Relaxed structures from a DFT study of these cases:
- a regular Si-Si bond with added H near the interface of nitrided SiO2 on Si(001)
- a regular Si-Si bond near the interface of nitrided SiO2 on Si(001)

They can include metastable forms and reference structures, such as a clean host or a free molecule. Learned potentials proposed many of the starting structures, and made any amorphous part.

A periodic cell (H6N9O79Si169, net moment 1 μB), relaxed in r2SCAN:
263
Lattice="12.1738 0 0 0 12.1738 0 0.1774 0.0424 29.7856" pbc="T T T"
O 0.747 5.765 0.123
O 4.865 9.848 0.164
O 7.22 2.59 0.303
Si 10.7 11.719 0.332
Si 1.616 0.288 0.366
Si 4.036 5.38 0.547
Si 8.77 3.046 0.554
O 1.293 3.408 0.64
Si 10.771 7.879 0.593
Si 6.364 10.365 0.606
Si 5.786 1.913 0.663
Si 8.489 6.996 0.724
Si 3.419 9.279 0.718
Si 0.078 6.336 1.552
Si 9.798 1.258 1.734
Si 1.417 2.207 1.747
Si 10.95 9.874 1.807
Si 4.859 3.663 1.9
Si 8.613 4.964 1.88
Si 3.761 7.29 1.867
Si 7.354 8.646 1.9
Si 6.109 0.036 2
Si 2.424 10.936 1.965
Si 11.65 1.84 3.103
Si 10.56 5.442 3.085
Si 1.842 6.752 3.113
Si 8.032 0.616 3.216
Si 3.084 2.969 3.249
Si 6.743 4.322 3.195
Si 5.562 7.92 3.235
Si 9.172 9.285 3.242
Si 0.601 10.304 3.247
Si 4.246 11.641 3.298
Si 9.861 7.329 4.444
Si 0.048 0.029 4.538
Si 7.385 2.474 4.535
Si 11.055 3.652 4.515
Si 2.431 4.884 4.479
Si 6.153 6.109 4.593
Si 1.254 8.5 4.578
Si 4.902 9.758 4.565
Si 3.706 1.246 4.687
Si 8.589 11.027 4.657
Si 5.579 1.859 5.949
Si 9.215 3.079 5.892
Si 0.658 4.285 5.903
Si 4.273 5.494 5.871
Si 8.03 6.722 5.866
Si 11.605 7.923 5.92
Si 3.086 9.127 5.917
Si 6.733 10.374 5.932
Si 1.851 0.626 5.966
Si 10.438 11.616 5.963
Si 6.166 0.019 7.299
Si 9.822 1.272 7.292
Si 1.274 2.493 7.292
Si 4.94 3.706 7.265
Si 8.612 4.911 7.261
Si 0.049 6.106 7.275
Si 3.695 7.301 7.273
Si 7.382 8.532 7.254
Si 11.031 9.759 7.292
Si 2.491 10.947 7.284
Si 7.997 0.627 8.637
Si 3.107 3.139 8.627
Si 6.765 4.315 8.619
Si 10.414 5.519 8.649
Si 1.869 6.72 8.646
Si 5.545 7.901 8.614
Si 9.189 9.151 8.637
Si 4.343 11.528 8.623
Si 11.637 1.875 8.665
Si 0.681 10.35 8.666
H 2.301 0.84 8.928
Si 3.558 1.18 9.905
Si 12.23 0.015 10.001
Si 7.356 2.462 9.956
Si 11.024 3.705 10.006
Si 2.504 4.928 10.036
Si 6.153 6.116 10.022
Si 9.787 7.335 10.021
Si 1.255 8.52 10.038
Si 4.912 9.709 9.996
Si 8.57 10.964 10
Si 5.501 1.851 11.272
Si 9.182 3.092 11.321
Si 6.729 10.337 11.336
Si 10.409 11.564 11.337
Si 1.839 0.587 11.426
Si 0.677 4.286 11.383
Si 4.326 5.551 11.411
Si 7.971 6.721 11.399
Si 11.597 7.932 11.409
Si 3.081 9.124 11.396
Si 9.825 1.258 12.62
Si 6.055 12.181 12.618
Si 1.298 2.451 12.735
Si 4.97 3.669 12.668
Si 8.579 4.87 12.744
Si 12.213 6.092 12.758
Si 3.707 7.361 12.836
Si 7.337 8.55 12.753
Si 10.988 9.776 12.766
Si 2.416 10.922 12.777
Si 7.938 0.667 13.842
Si 11.63 1.817 14.05
Si 3.182 3.058 14.025
Si 4.264 11.556 14.048
Si 6.759 4.247 14.105
Si 10.409 5.417 14.126
Si 9.152 9.182 14.106
Si 1.822 6.732 14.151
Si 5.562 7.979 14.205
Si 0.598 10.346 14.208
Si 8.51 11.138 15.302
Si 3.748 1.229 15.386
Si 7.396 2.36 15.358
Si 2.518 4.842 15.374
Si 9.782 7.287 15.378
Si 12.176 0.051 15.534
Si 11.03 3.571 15.499
Si 6.155 6.042 15.497
Si 1.171 8.517 15.608
Si 4.955 9.883 15.56
Si 5.745 1.285 16.631
Si 1.856 0.918 16.743
Si 9.351 2.415 16.676
Si 0.871 3.869 16.713
Si 4.164 5.819 16.734
Si 7.925 6.966 16.725
Si 6.608 11.226 16.703
Si 10.101 12.179 16.694
Si 3.179 8.89 16.811
Si 11.37 8.063 16.892
O 3.705 7.358 17.036
O 7.247 8.484 17.015
H 10.786 9.432 16.95
O 1.381 2.405 17.286
H 5.575 1.849 17.996
O 0.719 4.891 17.974
O 2.325 12.153 18.009
O 9.001 3.215 18.11
O 4.226 5.166 18.232
N 9.95 11.34 18.242
O 0.41 10.479 18.381
N 7.176 10.799 18.363
Si 7.035 9.094 18.521
N 3.002 9.488 18.453
Si 1.948 10.797 18.822
Si 8.404 6.679 19.022
O 5.562 8.716 19.029
Si 8.465 11.66 19.104
Si 11.186 7.462 19.244
Si 11.191 10.578 19.206
O 8.186 1.089 19.296
O 8.13 8.274 19.416
Si 8.369 2.692 19.514
O 7.136 5.834 19.546
Si 0.835 5.222 19.551
Si 4.066 8.738 19.615
Si 3.803 5.591 19.747
N 9.943 6.2 19.676
O 0.422 6.79 19.738
O 6.894 3.281 19.896
O 3.7 7.195 19.96
O 2.336 4.976 20.092
N 10.964 9.017 20.05
O 11.877 4.338 20.3
O 1.958 11.034 20.42
O 11.33 11.704 20.389
Si 6.539 4.728 20.552
O 8.755 11.143 20.619
Si 10.357 4.793 20.704
O 4.942 4.925 20.691
N 9.387 3.294 20.798
O 4.049 9.63 20.974
Si 10.083 11.669 21.427
Si 2.916 10.583 21.642
Si 10.74 9.011 21.789
O 7.338 4.99 21.941
O 9.817 0.892 22.098
O 10.477 5.338 22.249
O 9.433 8.181 22.247
Si 9.304 2.397 22.313
O 3.472 11.951 22.295
O 10.488 10.492 22.431
O 12.046 8.468 22.582
O 2.17 9.712 22.767
O 7.84 2.24 23.033
O 5.842 0.508 23.081
O 10.378 3.005 23.342
Si 7.047 5.643 23.391
Si 10.986 4.485 23.535
O 5.45 5.529 23.475
O 7.436 7.209 23.545
Si 4.303 0.323 23.555
O 0.421 4.438 23.603
Si 0.95 9.104 23.614
Si 8.746 8.159 23.726
Si 6.984 1.227 23.986
O 2.896 5.238 24
O 3.851 1.778 24.149
O 8.394 9.644 24.302
O 7.792 4.773 24.538
O 7.92 0.071 24.567
Si 4.368 5.431 24.639
O 1.431 7.908 24.587
O 0.368 10.27 24.559
Si 1.571 4.639 24.711
H 9.663 7.523 24.664
O 4.149 11.401 24.738
O 10.374 5.032 24.923
O 10.29 11.449 25.082
O 6.183 1.956 25.235
Si 8.736 10.992 25.151
Si 4.625 2.459 25.434
O 1.876 3.291 25.543
O 4.658 4.082 25.491
O 4.506 6.79 25.505
Si 8.973 4.633 25.644
Si 11.664 10.915 25.736
O 1.095 5.65 25.856
O 5.355 9.39 25.884
Si 0.895 7.224 25.953
Si 4.353 10.653 26.14
O 9.05 3.134 26.25
O 11.498 7.439 26.218
Si 5.258 7.864 26.46
O 0.358 12.05 26.485
O 2.972 10.004 26.709
O 8.366 10.759 26.705
O 6.736 7.356 26.79
N 3.77 2.042 26.893
O 8.708 5.644 26.856
O 11.257 9.879 26.901
Si 2.287 2.93 27.07
O 1.693 7.777 27.23
O 9.212 8.192 27.246
O 4.852 11.745 27.247
Si 10.809 8.4 27.315
O 10.796 1.481 27.471
Si 8.142 7.007 27.482
Si 9.393 2.26 27.581
O 1.15 2.02 27.732
Si 2.861 8.741 27.73
Si 12.243 0.84 27.758
N 8.231 1.044 27.849
H 7.265 1.341 27.78
O 4.293 7.962 27.763
Si 4.209 0.845 28.044
O 2.339 4.243 28.045
Si 8.443 11.545 28.119
O 9.54 3.307 28.829
O 11.344 8.088 28.794
O 9.863 11.325 28.896
O 2.947 0.412 28.967
O 5.347 1.479 29.005
O 7.294 10.85 29.021
O 7.927 6.798 29.056
H 5.12 5.619 29.17
O 2.556 9.192 29.238
N 0.213 0.104 29.341
Si 2.094 4.697 29.601

A periodic cell (H6N9O79Si169, charge +1), relaxed in r2SCAN:
263
Lattice="12.1738 0 0 0 12.1738 0 0.1774 0.0424 29.7856" pbc="T T T"
O 0.751 5.764 0.119
O 4.864 9.84 0.167
O 7.216 2.585 0.305
Si 10.699 11.713 0.323
Si 1.613 0.281 0.355
Si 8.766 3.038 0.544
Si 4.038 5.371 0.539
O 1.29 3.412 0.645
Si 10.771 7.869 0.583
Si 6.363 10.359 0.6
Si 5.783 1.905 0.657
Si 8.493 6.985 0.716
Si 3.416 9.271 0.71
Si 0.079 6.33 1.543
Si 9.793 1.25 1.725
Si 1.414 2.201 1.737
Si 10.944 9.865 1.798
Si 4.856 3.655 1.895
Si 8.612 4.952 1.872
Si 3.762 7.28 1.858
Si 7.358 8.637 1.889
Si 6.107 0.029 1.996
Si 2.421 10.93 1.957
Si 11.644 1.835 3.09
Si 10.562 5.423 3.071
Si 1.846 6.739 3.106
Si 8.03 0.61 3.21
Si 3.08 2.959 3.244
Si 6.741 4.313 3.188
Si 5.569 7.902 3.219
Si 9.17 9.278 3.237
Si 0.598 10.291 3.231
Si 4.242 11.634 3.29
Si 9.847 7.304 4.418
Si 0.038 0.017 4.513
Si 7.379 2.466 4.527
Si 11.054 3.638 4.514
Si 2.432 4.873 4.478
Si 4.923 9.747 4.537
Si 6.15 6.096 4.589
Si 1.257 8.491 4.563
Si 3.702 1.238 4.685
Si 8.581 11.021 4.655
Si 1.828 0.613 5.943
Si 5.574 1.855 5.945
Si 9.206 3.076 5.884
Si 0.662 4.265 5.903
Si 4.274 5.475 5.872
Si 8.026 6.714 5.86
Si 11.602 7.876 5.878
Si 3.119 9.094 5.88
Si 6.726 10.373 5.935
Si 10.437 11.618 5.95
Si 7.373 8.527 7.249
Si 10.973 9.706 7.226
Si 2.539 10.934 7.218
Si 6.138 0.018 7.301
Si 9.791 1.264 7.287
Si 1.27 2.464 7.294
Si 4.921 3.685 7.272
Si 8.597 4.905 7.259
Si 0.045 6.086 7.273
Si 3.704 7.287 7.27
Si 0.767 10.033 8.44
Si 7.971 0.638 8.639
Si 11.582 1.966 8.642
Si 3.099 3.071 8.645
Si 6.75 4.317 8.622
Si 10.394 5.544 8.643
Si 1.881 6.676 8.637
Si 5.541 7.908 8.617
Si 9.171 9.148 8.643
Si 4.305 11.569 8.648
H 0.437 11.414 9.152
Si 3.686 1.235 9.982
Si 7.36 2.476 9.966
Si 11.007 3.765 10.029
Si 2.513 4.891 10.035
Si 6.15 6.123 10.026
Si 9.775 7.344 10.028
Si 4.909 9.728 9.988
Si 8.561 10.977 9.988
Si 1.281 8.451 10.079
Si 12.129 0.32 10.21
Si 5.525 1.859 11.304
Si 9.178 3.108 11.332
Si 6.729 10.348 11.341
Si 1.917 0.649 11.43
Si 0.681 4.305 11.393
Si 4.327 5.549 11.413
Si 7.964 6.726 11.409
Si 11.582 7.932 11.419
Si 3.101 9.137 11.405
Si 10.362 11.56 11.388
Si 6.078 12.19 12.638
Si 9.822 1.288 12.653
Si 4.984 3.684 12.688
Si 1.312 2.485 12.759
Si 8.581 4.882 12.76
Si 12.217 6.104 12.775
Si 3.711 7.364 12.843
Si 7.337 8.558 12.757
Si 11.001 9.775 12.789
Si 2.418 10.939 12.771
Si 7.942 0.672 13.875
Si 3.199 3.078 14.047
Si 11.645 1.827 14.065
Si 6.765 4.26 14.126
Si 10.412 5.425 14.138
Si 9.152 9.187 14.115
Si 4.271 11.567 14.051
Si 1.827 6.747 14.162
Si 5.566 7.988 14.213
Si 0.61 10.365 14.22
Si 8.523 11.142 15.319
Si 3.754 1.237 15.396
Si 7.4 2.373 15.38
Si 2.523 4.859 15.388
Si 9.788 7.295 15.389
Si 11.038 3.58 15.511
Si 6.162 6.056 15.511
Si 12.183 0.062 15.55
Si 1.178 8.531 15.617
Si 4.958 9.893 15.567
Si 5.75 1.292 16.645
Si 9.36 2.421 16.69
Si 0.879 3.881 16.726
Si 4.171 5.832 16.746
Si 7.931 6.98 16.738
Si 6.615 11.234 16.713
Si 10.108 12.185 16.711
Si 1.865 0.927 16.757
Si 3.185 8.903 16.822
Si 11.376 8.076 16.9
H 10.789 9.445 16.943
O 3.711 7.371 17.034
O 7.254 8.498 17.02
O 1.39 2.416 17.29
H 5.57 1.854 18.009
O 0.725 4.903 17.98
O 2.331 12.159 18.017
O 9.015 3.224 18.119
O 4.227 5.175 18.239
N 9.955 11.345 18.251
O 0.411 10.489 18.384
N 7.179 10.807 18.369
Si 7.038 9.102 18.529
N 3.005 9.496 18.459
Si 1.95 10.803 18.832
Si 8.408 6.689 19.036
O 5.562 8.724 19.027
Si 8.469 11.669 19.114
Si 11.197 10.586 19.219
O 8.19 1.098 19.292
Si 11.191 7.47 19.256
O 8.132 8.284 19.423
Si 8.376 2.7 19.521
O 7.139 5.841 19.548
Si 0.839 5.23 19.561
Si 4.07 8.745 19.624
N 9.948 6.209 19.681
O 0.428 6.799 19.742
Si 3.806 5.598 19.757
O 6.899 3.289 19.892
O 3.703 7.202 19.962
O 2.339 4.982 20.098
N 10.967 9.025 20.056
O 11.879 4.345 20.303
O 1.956 11.036 20.427
O 11.334 11.711 20.398
Si 6.543 4.733 20.555
O 8.759 11.151 20.626
Si 10.36 4.799 20.712
O 4.946 4.93 20.695
N 9.39 3.299 20.804
O 4.053 9.639 20.979
Si 10.087 11.676 21.438
Si 2.917 10.587 21.65
Si 10.741 9.015 21.797
O 7.344 4.995 21.942
O 9.82 0.899 22.105
O 9.433 8.184 22.248
Si 9.304 2.403 22.321
O 10.479 5.345 22.254
O 3.471 11.957 22.297
O 10.49 10.495 22.438
O 12.049 8.468 22.582
O 2.173 9.712 22.771
O 7.838 2.245 23.034
O 5.844 0.509 23.084
O 10.375 3.013 23.349
Si 7.048 5.645 23.393
Si 10.989 4.491 23.54
O 5.452 5.522 23.477
O 7.431 7.212 23.543
Si 4.304 0.327 23.556
O 0.423 4.439 23.602
Si 0.954 9.1 23.616
Si 8.741 8.16 23.725
Si 6.985 1.23 23.987
O 2.898 5.233 24.002
O 3.854 1.782 24.15
O 8.39 9.647 24.298
O 7.797 4.777 24.539
O 7.925 0.076 24.568
Si 4.369 5.427 24.641
O 1.436 7.901 24.586
O 0.368 10.261 24.564
Si 1.571 4.635 24.71
H 9.657 7.524 24.666
O 4.147 11.403 24.738
O 10.379 5.039 24.929
Si 8.734 10.992 25.148
O 10.29 11.445 25.086
O 6.185 1.955 25.24
Si 4.628 2.46 25.435
O 1.871 3.285 25.542
O 4.658 4.081 25.5
O 4.506 6.788 25.505
Si 8.977 4.635 25.644
Si 11.664 10.911 25.737
O 1.095 5.645 25.858
O 5.354 9.387 25.881
Si 0.896 7.218 25.951
Si 4.352 10.65 26.135
O 9.052 3.132 26.245
O 11.499 7.441 26.213
Si 5.258 7.862 26.458
O 0.361 12.048 26.482
O 2.97 10.002 26.707
O 8.36 10.754 26.702
O 6.737 7.357 26.791
N 3.769 2.037 26.893
O 8.71 5.64 26.86
O 11.259 9.88 26.909
Si 2.286 2.924 27.066
O 1.692 7.772 27.23
O 4.853 11.738 27.247
O 9.214 8.19 27.254
Si 10.812 8.398 27.311
O 10.796 1.478 27.473
Si 8.142 7.005 27.48
Si 9.394 2.257 27.572
H 7.265 1.335 27.74
O 1.153 2.016 27.739
Si 2.861 8.736 27.724
Si 12.244 0.838 27.752
N 8.229 1.042 27.843
O 4.294 7.961 27.763
Si 4.207 0.837 28.038
O 2.339 4.237 28.043
Si 8.438 11.544 28.112
O 9.539 3.302 28.825
O 11.349 8.081 28.791
O 9.856 11.322 28.895
O 2.947 0.4 28.965
O 5.34 1.471 29.007
O 7.292 10.85 29.021
O 7.925 6.791 29.056
H 5.13 5.609 29.169
O 2.553 9.187 29.235
N 0.211 0.098 29.338
Si 2.094 4.692 29.593

A periodic cell (H6N9O79Si169, net moment 1 μB), relaxed in r2SCAN:
263
Lattice="12.1738 0 0 0 12.1738 0 0.1774 0.0424 29.7856" pbc="T T T"
O 0.758 5.776 0.116
O 4.875 9.87 0.148
O 7.23 2.602 0.291
Si 10.711 11.718 0.332
Si 1.627 0.289 0.364
Si 4.046 5.382 0.537
Si 8.781 3.048 0.551
O 1.286 3.419 0.639
Si 10.773 7.881 0.593
Si 6.381 10.362 0.593
Si 5.801 1.915 0.653
Si 8.495 6.994 0.729
Si 3.433 9.293 0.704
Si 0.09 6.346 1.545
Si 9.806 1.258 1.731
Si 1.427 2.212 1.738
Si 3.781 7.305 1.844
Si 10.954 9.874 1.81
Si 4.871 3.664 1.889
Si 8.627 4.962 1.884
Si 7.357 8.644 1.902
Si 6.14 0.034 1.979
Si 2.433 10.938 1.964
Si 11.659 1.842 3.093
Si 10.575 5.441 3.088
Si 1.864 6.786 3.086
Si 8.046 0.615 3.217
Si 3.095 2.975 3.236
Si 6.751 4.32 3.195
Si 5.566 7.918 3.238
Si 9.175 9.284 3.246
Si 0.607 10.305 3.245
Si 4.279 11.634 3.268
Si 2.465 4.919 4.437
Si 9.866 7.325 4.446
Si 0.036 0.029 4.527
Si 7.394 2.472 4.533
Si 11.069 3.644 4.518
Si 6.161 6.106 4.596
Si 1.262 8.506 4.583
Si 4.907 9.76 4.564
Si 3.741 1.239 4.65
Si 8.585 11.024 4.663
Si 0.698 4.341 5.844
Si 1.887 0.584 5.896
Si 5.586 1.858 5.949
Si 9.221 3.084 5.895
Si 4.284 5.493 5.876
Si 8.036 6.723 5.87
Si 11.61 7.914 5.92
Si 3.092 9.136 5.927
Si 6.724 10.376 5.943
Si 10.435 11.606 5.967
Si 1.607 2.582 7.038
Si 9.721 1.236 7.283
Si 4.968 3.706 7.272
Si 8.623 4.913 7.265
Si 0.062 6.1 7.284
Si 3.699 7.303 7.275
Si 7.372 8.529 7.259
Si 11.009 9.741 7.292
Si 2.459 10.95 7.295
Si 6.106 12.182 7.309
H 0.344 2.223 7.988
Si 6.786 4.322 8.63
Si 5.537 7.912 8.625
Si 9.174 9.14 8.648
Si 4.278 11.569 8.648
Si 7.931 0.606 8.652
Si 3.179 3.096 8.658
Si 10.42 5.511 8.65
Si 1.879 6.71 8.653
Si 0.652 10.328 8.662
Si 11.274 1.748 8.92
Si 3.67 1.223 9.993
Si 7.354 2.464 9.973
Si 2.498 4.901 10.03
Si 6.147 6.119 10.028
Si 9.781 7.324 10.03
Si 1.25 8.507 10.045
Si 4.889 9.728 9.996
Si 8.56 10.956 10.011
Si 12.202 12.121 10.049
Si 10.969 3.731 10.078
Si 5.511 1.852 11.306
Si 6.715 10.336 11.344
Si 1.857 0.604 11.375
Si 9.144 3.097 11.373
Si 0.676 4.275 11.391
Si 4.318 5.539 11.412
Si 7.961 6.715 11.413
Si 11.589 7.922 11.418
Si 3.073 9.122 11.402
Si 10.386 11.534 11.385
Si 9.82 1.252 12.644
Si 6.067 12.18 12.642
Si 1.293 2.435 12.729
Si 4.967 3.672 12.691
Si 8.547 4.875 12.785
Si 12.205 6.082 12.765
Si 3.696 7.353 12.838
Si 7.325 8.545 12.761
Si 10.97 9.748 12.8
Si 2.408 10.936 12.758
Si 7.939 0.655 13.872
Si 3.172 3.049 14.028
Si 4.255 11.553 14.05
Si 11.631 1.808 14.06
Si 6.737 4.25 14.143
Si 10.401 5.407 14.137
Si 9.134 9.163 14.132
Si 1.814 6.726 14.157
Si 5.551 7.972 14.212
Si 0.595 10.349 14.208
Si 8.507 11.125 15.323
Si 3.741 1.223 15.393
Si 7.388 2.355 15.379
Si 2.509 4.834 15.38
Si 9.774 7.269 15.395
Si 12.172 0.043 15.546
Si 11.028 3.562 15.506
Si 6.14 6.046 15.523
Si 1.167 8.518 15.607
Si 4.944 9.878 15.566
Si 5.735 1.278 16.645
Si 9.348 2.408 16.686
Si 0.867 3.864 16.723
Si 4.15 5.815 16.747
Si 7.918 6.962 16.741
Si 6.6 11.222 16.715
Si 10.096 12.172 16.705
Si 1.851 0.913 16.753
Si 3.169 8.885 16.817
Si 11.366 8.063 16.895
O 7.257 8.488 17.023
H 10.777 9.43 16.954
O 3.681 7.35 17.05
O 1.376 2.4 17.295
H 5.556 1.839 18.01
O 0.721 4.886 17.983
O 2.323 12.151 18.021
O 9.005 3.211 18.12
O 4.214 5.16 18.245
N 9.946 11.335 18.254
O 0.406 10.479 18.386
N 7.168 10.797 18.378
Si 7.033 9.091 18.53
N 2.996 9.484 18.459
Si 1.945 10.793 18.83
Si 8.399 6.679 19.035
O 5.556 8.705 19.022
Si 8.461 11.657 19.115
Si 11.185 7.46 19.248
Si 11.189 10.576 19.213
O 8.183 1.086 19.306
O 8.124 8.273 19.431
Si 8.37 2.689 19.522
Si 0.834 5.219 19.56
O 7.131 5.833 19.559
Si 4.064 8.733 19.617
N 9.941 6.199 19.684
O 0.42 6.787 19.744
Si 3.799 5.588 19.76
O 6.894 3.279 19.903
O 3.697 7.192 19.971
O 2.332 4.975 20.109
N 10.964 9.015 20.054
O 11.874 4.336 20.308
O 1.954 11.025 20.429
O 11.33 11.701 20.396
Si 6.537 4.724 20.561
O 8.753 11.141 20.63
Si 10.355 4.793 20.711
O 4.939 4.92 20.702
N 9.388 3.291 20.805
O 4.057 9.632 20.973
Si 10.084 11.666 21.435
Si 2.922 10.578 21.645
Si 10.745 9.008 21.792
O 7.339 4.986 21.949
O 9.821 0.889 22.107
Si 9.31 2.395 22.319
O 10.475 5.337 22.256
O 9.443 8.172 22.253
O 3.476 11.949 22.295
O 10.489 10.487 22.436
O 12.057 8.469 22.579
O 2.187 9.702 22.774
O 7.845 2.243 23.038
O 5.848 0.511 23.076
O 10.385 3.003 23.347
Si 7.051 5.642 23.397
Si 10.988 4.485 23.541
O 5.453 5.533 23.48
Si 4.31 0.323 23.552
O 0.423 4.443 23.609
O 7.443 7.207 23.551
Si 0.959 9.101 23.614
Si 8.754 8.155 23.729
Si 6.989 1.227 23.985
O 2.899 5.237 24.002
O 3.856 1.776 24.148
O 8.404 9.643 24.298
O 7.793 4.771 24.545
O 7.925 0.069 24.563
Si 4.371 5.43 24.642
O 1.429 7.903 24.591
O 0.378 10.271 24.554
Si 1.575 4.639 24.715
H 9.669 7.521 24.672
O 4.164 11.398 24.733
O 10.376 5.03 24.929
Si 8.748 10.993 25.142
O 10.301 11.456 25.071
O 6.187 1.952 25.236
Si 4.63 2.457 25.432
O 1.88 3.289 25.543
O 4.663 4.079 25.491
O 4.506 6.788 25.511
Si 8.975 4.63 25.65
Si 11.671 10.915 25.728
O 1.106 5.648 25.865
O 5.364 9.386 25.886
Si 0.897 7.221 25.959
Si 4.363 10.651 26.135
O 11.499 7.428 26.227
O 9.053 3.128 26.252
Si 5.261 7.862 26.464
O 0.367 12.043 26.486
O 2.978 10.004 26.698
O 8.386 10.758 26.697
O 6.736 7.349 26.798
N 3.775 2.039 26.891
O 8.71 5.638 26.863
O 11.254 9.874 26.886
Si 2.293 2.927 27.069
O 1.693 7.784 27.233
O 4.861 11.742 27.243
O 9.212 8.187 27.25
Si 10.809 8.399 27.314
O 10.805 1.476 27.466
Si 8.144 7.001 27.488
Si 9.403 2.256 27.581
O 1.159 2.016 27.733
Si 2.864 8.746 27.726
Si 12.252 0.836 27.757
H 7.275 1.332 27.781
O 4.294 7.964 27.765
N 8.242 1.039 27.853
Si 4.218 0.842 28.04
O 2.346 4.239 28.044
Si 8.46 11.539 28.113
O 9.558 3.304 28.828
O 11.345 8.101 28.796
O 9.878 11.322 28.893
O 2.958 0.409 28.966
O 5.359 1.478 28.998
O 7.315 10.826 29.005
O 7.931 6.792 29.063
H 5.124 5.614 29.155
O 2.562 9.209 29.231
N 0.223 0.103 29.342
Si 2.099 4.701 29.597
